Relaxed surfaces of Ra12CaAu7 (R-3)

Miller indices refer to the conventional cell with roughly a = 16.8 Å, c = 11.4 Å. A slab's termination, or an adsorbate's site, needn't be the most stable one. Unless it was free, the lattice is the bulk crystal's, which may come from another functional.

A (4-1-32) slab (28 Au, 4 Ca and 48 Ra atoms), relaxed in r2SCAN with the first 40 atoms held:
80
Lattice="10.7051 0 0 2.2024 27.7871 0 0 0 26.3955" pbc="T T F"
Au 3.215 9.757 11.342
Ra 10.642 0.014 11.423
Ra 2.239 6.561 11.37
Ra 6.285 8.569 11.358
Au 9.521 18.284 11.399
Au 5.353 5.367 11.507
Ra 4.349 12.919 11.461
Au 5.327 16.244 11.464
Ra 2.103 17.193 11.532
Ca 6.454 19.261 11.507
Ra 10.805 21.329 11.481
Au 7.581 22.278 11.549
Ra 4.42 23.359 11.456
Ra 8.467 4.174 11.643
Ra 10.768 10.721 11.59
Ra 8.488 15.162 11.557
Au 3.387 20.238 11.614
Ra 8.558 25.603 11.552
Au 7.49 0.978 11.671
Ra 4.42 2.166 11.655
Ra 9.512 18.199 14.74
Au 6.442 19.387 14.725
Au 10.545 0.127 14.782
Ra 5.444 5.203 14.839
Ra 3.164 9.644 14.806
Ra 5.465 16.191 14.753
Ra 7.576 22.549 14.844
Au 8.554 25.874 14.847
Ca 7.478 1.104 14.889
Ra 1.124 3.172 14.863
Au 8.605 4.121 14.931
Ra 9.583 7.446 14.934
Au 8.579 14.998 14.889
Ra 11.715 24.793 14.939
Ra 5.33 26.823 14.914
Au 4.411 2.081 14.996
Ra 7.647 11.797 15.038
Ra 11.693 13.805 15.025
Ra 3.29 20.352 14.972
Au 10.717 10.608 15.053
Ra 9.599 7.616 8.029
Ra 7.554 11.681 8.009
Ra 1.236 13.669 8.031
Ra 11.958 24.698 7.961
Ra 5.283 26.692 8.024
Au 10.706 0.125 8.119
Ra 1.091 3.313 8.066
Au 2.098 6.638 8.11
Au 6.242 8.669 8.083
Ra 9.613 18.113 8.142
Ra 5.229 5.553 8.176
Au 4.346 12.614 8.191
Ra 5.317 15.96 8.193
Au 4.334 23.516 8.162
Ra 7.546 1.086 8.319
Au 10.866 10.622 8.291
Ra 3.417 20.318 8.3
Ra 7.443 22.295 8.272
Ca 3.198 9.657 8.406
Au 6.494 19.092 8.479
Au 7.438 1.273 17.916
Ca 10.734 10.708 17.989
Ra 10.515 0.048 18.095
Au 3.066 9.743 18.104
Ra 6.386 19.279 18.077
Ra 8.691 25.857 18.123
Ra 8.615 4.405 18.203
Au 9.586 7.752 18.204
Ra 8.703 14.812 18.22
Au 11.8 24.636 18.234
Ra 4.319 2.252 18.253
Au 7.69 11.696 18.312
Au 1.129 13.727 18.286
Ra 2.136 17.052 18.329
Au 3.226 20.241 18.277
Ra 1.991 6.696 18.364
Ra 6.378 8.684 18.386
Ra 4.333 12.749 18.366
Ra 10.852 21.461 18.371
Ra 4.177 23.454 18.435

A (11-20) slab (14 Au, 2 Ca and 24 Ra atoms), relaxed in r2SCAN with the first 18 atoms held:
40
Lattice="10.7051 0 0 4.2513 10.8839 0 0 0 32.6063" pbc="T T F"
Au 5.353 0 12.618
Ca 7.478 5.442 12.618
Ra 8.467 1.02 13.253
Au 10.545 6.141 13.309
Ra 3.127 7.078 13.884
Ra 4.42 2.6 14.492
Au 6.351 7.779 14.527
Ra 9.512 8.684 15.126
Au 7.49 3.541 15.218
Ra 10.642 4.142 16.011
Ra 5.374 10.382 16.596
Ra 6.356 5.944 17.276
Ra 7.541 1.3 17.861
Au 10.693 1.901 18.654
Ra 12.922 7.642 18.746
Au 5.378 8.547 19.345
Ra 3.058 2.842 19.38
Ra 8.602 9.248 19.988
Ra 8.668 5.092 8.093
Ra 9.712 0.535 8.781
Ra 4.352 6.64 9.316
Ra 5.471 2.18 10.077
Au 7.451 7.277 10.186
Au 8.645 3.05 10.626
Ra 10.545 8.307 10.773
Ra 11.827 3.811 11.375
Au 4.407 4.708 11.931
Ra 6.494 9.866 11.993
Au 11.88 10.204 20.563
Ra 9.652 4.212 20.856
Ca 4.38 10.859 20.94
Au 12.717 5.439 21.357
Au 3.146 0.739 21.946
Ra 5.075 6.61 22.015
Ra 6.363 1.622 22.582
Au 9.699 1.515 23.149
Ra 11.898 8.148 23.157
Au 4.143 9.642 23.594
Ra 1.862 3.112 23.8
Ra 7.275 9.662 24.527

A (10-11) slab (14 Au, 2 Ca and 24 Ra atoms), relaxed in r2SCAN with the first 21 atoms held:
40
Lattice="10.7051 0 0 -3.2269 10.2072 0 0 0 33.8119" pbc="T T F"
Au 4.263 2.59 12.341
Ca 4.251 5.803 12.564
Au 4.24 9.016 12.787
Ra 7.415 2.24 13.273
Au 7.319 5.59 13.524
Ra 7.309 8.903 13.969
Ra -0.1 5.604 14.623
Ra 3.129 2.13 15.472
Au 3.124 5.434 15.559
Ra 3.263 8.698 15.967
Ra 6.285 5.409 16.644
Au 6.377 8.704 17.168
Ra 9.696 1.792 17.692
Ra -1.214 8.711 18.369
Au 2.151 1.767 18.777
Ra 2.147 5.072 18.864
Ra 5.376 1.597 19.713
Ra 5.445 8.505 20.367
Au 8.662 1.611 20.812
Ra 8.566 4.961 21.063
Au -2.191 8.392 21.549
Au 2.149 3.016 8.074
Ra 2.337 6.246 8.52
Ra 5.226 2.907 9.177
Au 5.362 6.164 9.775
Ra 5.485 9.482 9.783
Ra 8.61 5.956 10.525
Ra 1.196 2.741 11.182
Au 1.181 6.023 11.564
Ra 1.076 9.371 11.856
Ca 1.089 1.417 21.77
Au 1.032 4.635 22.035
Ra 0.967 8.058 22.479
Au 4.147 1.199 22.811
Ra 4.124 4.482 23.117
Ra 7.411 1.232 23.826
Ra 7.311 7.976 24.548
Au -0.049 1.067 24.586
Ra -0.058 4.309 25.118
Ra 2.96 0.83 25.826

A (3-1-21) slab (21 Au, 3 Ca and 36 Ra atoms), relaxed in r2SCAN with the first 25 atoms held:
60
Lattice="10.7051 0 0 -1.0244 18.469 0 0 0 30.6821" pbc="T T F"
Ra 3.29 18.134 12.268
Ra 8.601 1.849 12.544
Ra 2.034 4.037 13.049
Au 9.578 5.117 13.156
Ra 6.354 6.038 13.397
Au 3.067 7.134 13.466
Ca 0 8.075 13.75
Au 7.638 9.016 14.035
Ra 4.351 10.113 14.104
Au 1.127 11.033 14.344
Ra 8.671 12.114 14.452
Ra 2.104 14.302 14.956
Ra 6.391 16.486 15.233
Au 3.239 17.389 15.652
Ra 1.193 0.091 15.855
Ra 5.24 2.067 16.21
Au 2.126 3.265 16.295
Ra 9.717 4.463 16.379
Ra 3.058 6.439 16.735
Au -0.012 7.61 16.937
Ra 7.541 8.513 17.357
Ra 1.122 10.697 17.633
Ra 5.261 12.885 18.138
Au 2.1 13.965 18.245
Ra 9.581 14.886 18.486
Ra 8.334 13.813 7.901
Au 5.386 15.265 8.162
Ra 2.101 15.787 8.184
Au 9.483 16.794 8.483
Ra 1.119 1.305 8.945
Au 4.438 0.177 9.013
Ca 6.528 17.846 9.1
Au 8.616 2.261 9.296
Ra 5.466 3.248 9.326
Ra 9.573 5.49 9.892
Ra 3.159 7.58 10.233
Au 0.046 8.485 10.754
Ra 7.652 9.692 10.773
Ra 0.945 11.684 11.076
Au 8.525 12.862 11.103
Ra 5.43 14.095 11.218
Ra 9.568 15.977 11.644
Au 6.48 17.193 12.003
Au 6.288 15.978 18.573
Ca 3.22 16.957 18.815
Au 0.14 17.908 19.122
Ra 8.584 0.496 19.2
Au 5.398 1.509 19.485
Ra 2.242 2.53 19.558
Ra 6.404 4.707 20.025
Ra -0.05 6.924 20.227
Au 7.497 7.831 20.588
Ra 4.395 8.943 20.913
Ra 8.426 10.937 21.335
Au 5.328 12.068 21.332
Ra 2.211 13.249 21.449
Ra 6.248 15.212 21.794
Au 3.163 16.392 21.807
Ra 0.059 17.334 22.322
Ra 5.372 0.842 22.671

A (13-41) slab (21 Au, 3 Ca and 36 Ra atoms), relaxed in r2SCAN with the first 24 atoms held:
60
Lattice="12.6535 0 0 4.5933 20.3402 0 0 0 27.6395" pbc="T T F"
Au 14.372 12.612 11.737
Au 10.823 9.585 11.812
Au 7.968 1.694 11.878
Au 7.29 6.084 11.927
Au 2.73 7.835 11.869
Au 10.145 13.976 11.861
Au 3.742 3.058 12.002
Ra 13.538 9.987 13.63
Ra 9.953 6.837 13.735
Ra 10.635 2.124 13.846
Ca 6.327 3.666 13.824
Ra 2.019 5.208 13.802
Ra 5.442 8.155 13.788
Ra 4.456 13.05 13.817
Ra 12.791 14.623 13.831
Ra 8.192 16.093 13.787
Ra 2.7 0.496 13.913
Ra 9.055 11.58 13.86
Ra 11.805 19.517 13.86
Ra 16.362 17.686 14.018
Au 8.912 4.275 15.646
Au 5.363 1.248 15.721
Au 4.685 5.639 15.77
Au 14.517 19.838 15.779
Au 12.887 10.499 8.103
Au 10.01 10.968 8.277
Au 13.72 13.196 8.626
Ra 11.764 15.91 9.389
Ra 7.822 13.252 9.535
Ra 3.214 10.536 9.678
Ra 12.632 7.677 9.79
Ra 6.504 18.272 9.784
Ra 8.977 4.136 9.928
Ra 5.416 0.998 9.999
Ra 8.164 8.805 9.974
Ra 1.04 2.674 10.068
Ra 4.554 5.689 10.138
Ra 15.91 15.081 10.05
Ra 14.542 19.902 10.111
Ca 11.748 11.921 10.406
Au 8.817 16.218 10.552
Au 7.242 13.571 15.753
Au 15.394 15.076 15.804
Au 6.449 18.177 15.753
Ca 5.446 15.608 16.943
Ra 8.108 1.649 17.522
Ra 11.637 4.715 17.568
Ra 2.794 7.827 17.551
Ra 13.584 17.203 17.621
Ra 3.643 3.192 17.711
Ra 7.271 6.284 17.666
Ra 8.992 18.924 17.698
Ra 11.007 9.751 17.769
Ra 6.334 11.134 17.75
Ra 4.546 19.541 18.096
Ra 15.105 13.154 18.459
Ra 9.03 14.472 18.456
Au 3.76 16.31 19.221
Au 6.715 16.883 19.222
Au 5.677 14.02 19.351

A (02-21) slab (14 Au, 2 Ca and 24 Ra atoms), relaxed in r2SCAN with the first 16 atoms held:
40
Lattice="12.6535 0 0 -0.8667 12.6238 0 0 0 29.2591" pbc="T T F"
Au 3.597 8.456 12.349
Ra 6.189 1.394 12.586
Au 8.157 6.809 12.946
Ra 10.789 0.01 13.083
Ra 1.751 11.048 13.357
Au 4.608 3.955 13.954
Ra 6.309 9.355 14.074
Au 8.835 2.62 14.259
Ra 10.82 8.085 14.432
Ra 2.885 6.557 15
Ca 7.193 5.098 15.499
Ra 11.501 3.639 15.997
Ra 3.567 2.111 16.565
Au 5.552 7.576 16.738
Ra 8.078 0.841 16.923
Au 9.778 6.241 17.043
Au 1.312 9.813 8.171
Ra 4.196 10.363 9.638
Ca 0.029 11.896 9.78
Ra 8.997 8.841 10.357
Au 11.888 1.68 10.498
Ra 0.865 7.636 10.593
Au 3.478 0.326 10.859
Ra 5.42 5.878 11.35
Ra 9.889 4.263 11.578
Au 11.63 10.061 11.852
Ra 1.848 2.924 12.099
Ra 11.756 11.774 17.6
Ra 3.641 10.216 17.882
Au 6.236 3.342 18.092
Ra 8.15 8.772 18.384
Au 10.787 1.706 18.704
Ra -0.212 7.274 18.846
Au 2.753 0.18 19.104
Ra 4.534 5.83 19.344
Ra 8.971 4.307 19.655
Au 10.782 9.855 20.064
Ra 0.839 2.623 20.322
Ra 5.379 1.368 20.632
Ra 9.087 12.398 21.216

A (0001) slab (21 Au, 3 Ca and 36 Ra atoms), relaxed in r2SCAN with the first 24 atoms held:
60
Lattice="17.271 0 0 8.6355 14.9571 0 0 0 27.4241" pbc="T T F"
Au 10.544 3.086 11.674
Au 6.036 4.283 11.674
Au 9.327 7.588 11.674
Au 17.271 9.971 11.855
Au 2.6 0.703 12.036
Au 15.363 1.9 12.036
Au 7.944 12.354 12.036
Ra 12.613 1.228 13.743
Ra 8.001 2.456 13.667
Ra 3.393 3.42 13.743
Ra 11.144 5.701 13.667
Ra 6.762 6.8 13.667
Ra 9.901 10.309 13.743
Ca 0 0 13.802
Ra 16.006 4.648 13.862
Ra 19.144 8.157 13.938
Ra 14.763 9.256 13.938
Ra 22.514 11.537 13.862
Ra 17.906 12.501 13.938
Ra 13.294 13.729 13.862
Au 17.962 2.603 15.569
Au 10.544 13.057 15.569
Au 23.307 14.254 15.569
Au 8.636 4.986 15.75
Au 0 0 8.097
Au 7.394 3.664 8.212
Au 10.401 4.572 8.212
Au 8.111 6.721 8.212
Ra 9.697 1.276 9.054
Ra 4.892 5.922 9.054
Ra 11.317 7.759 9.054
Ra 5.255 1.578 9.944
Ra 13.277 3.762 9.944
Ra 7.374 9.617 9.944
Ra 17.954 2.538 10.042
Ra 16.664 7.337 9.965
Ra 19.856 10.763 9.965
Ra 15.293 11.814 9.965
Ra 10.492 13.097 10.042
Ra 23.367 14.28 10.042
Ca 8.636 4.986 10.468
Au 16.558 7.285 15.853
Au 19.954 10.697 15.853
Au 15.301 11.932 15.853
Ca 17.271 9.971 17.047
Ra 2.623 0.7 17.472
Ra 15.353 1.922 17.472
Ra 7.93 12.335 17.472
Ra 10.613 3.15 17.643
Ra 6.057 4.191 17.643
Ra 18.537 5.344 17.647
Ra 9.236 7.616 17.643
Ra 12.631 11.188 17.647
Ra 20.645 13.382 17.647
Ra 14.592 7.188 18.51
Ra 21.021 9.043 18.51
Ra 16.2 13.683 18.51
Au 17.795 8.263 19.328
Au 15.53 10.372 19.328
Au 18.488 11.279 19.328

A (12-32) slab (21 Au, 3 Ca and 36 Ra atoms), relaxed in r2SCAN with the first 22 atoms held:
60
Lattice="12.6535 0 0 -5.46 19.5723 0 0 0 27.8255" pbc="T T F"
Au 10.645 2.833 11.74
Ra 8.042 12.73 12.023
Ra 5.332 16.654 12.221
Ca 8.06 1.044 12.441
Au 5.33 10.83 12.441
Ra 5.329 5.006 12.662
Ra 2.618 8.93 12.86
Au 0.015 18.827 13.143
Ra -0.1 12.745 13.343
Ra -2.722 16.773 13.687
Ra -0.285 1.145 13.98
Au -2.763 10.977 14.187
Ra 9.811 4.858 14.264
Au 7.285 14.839 14.434
Au 4.242 18.774 14.511
Ra 7.176 9.182 14.681
Au 7.097 3.063 14.759
Ra 4.619 12.895 14.965
Ra 1.596 16.839 15.259
Ra 4.434 1.295 15.603
Au -1.142 14.785 15.803
Ra 1.715 5.11 16.085
Ra 7.165 0.662 8.019
Ra 4.367 4.615 8.238
Au -1.011 18.37 8.487
Ra -1.017 12.272 8.623
Ra -3.614 16.465 8.929
Ca 1.527 8.483 8.956
Au -0.996 6.899 9.094
Ra 11.654 0.831 9.366
Ra 9.014 4.741 9.571
Ra 6.058 8.735 9.926
Ra 3.476 12.52 10.223
Au 6.322 2.844 10.3
Au 3.534 18.692 10.281
Au 3.428 6.779 10.482
Ra 0.848 16.755 10.64
Au 0.779 10.703 10.771
Ra 3.691 0.874 10.897
Ra 0.684 4.925 11.141
Ra -1.886 8.839 11.617
Ca 8.934 12.994 16.191
Ra -1.193 9.155 16.506
Au 11.644 3.208 16.56
Ra 6.18 16.975 16.669
Ra 8.922 1.309 16.937
Au 6.382 11.099 17.228
Ra 6.207 5.101 17.38
Ra 3.493 9.272 17.841
Ra -1.987 17.058 18.147
Au 3.534 3.277 18.154
Ra 0.159 13.076 18.311
Au 0.825 7.31 18.388
Au -2.782 11.375 18.545
Ra 0.863 1.501 18.647
Au 3.38 6.082 18.776
Au -3.014 14.125 18.86
Ra 10.967 5.317 18.997
Ra 7.857 9.002 19.319
Ra 6.594 13.234 19.653
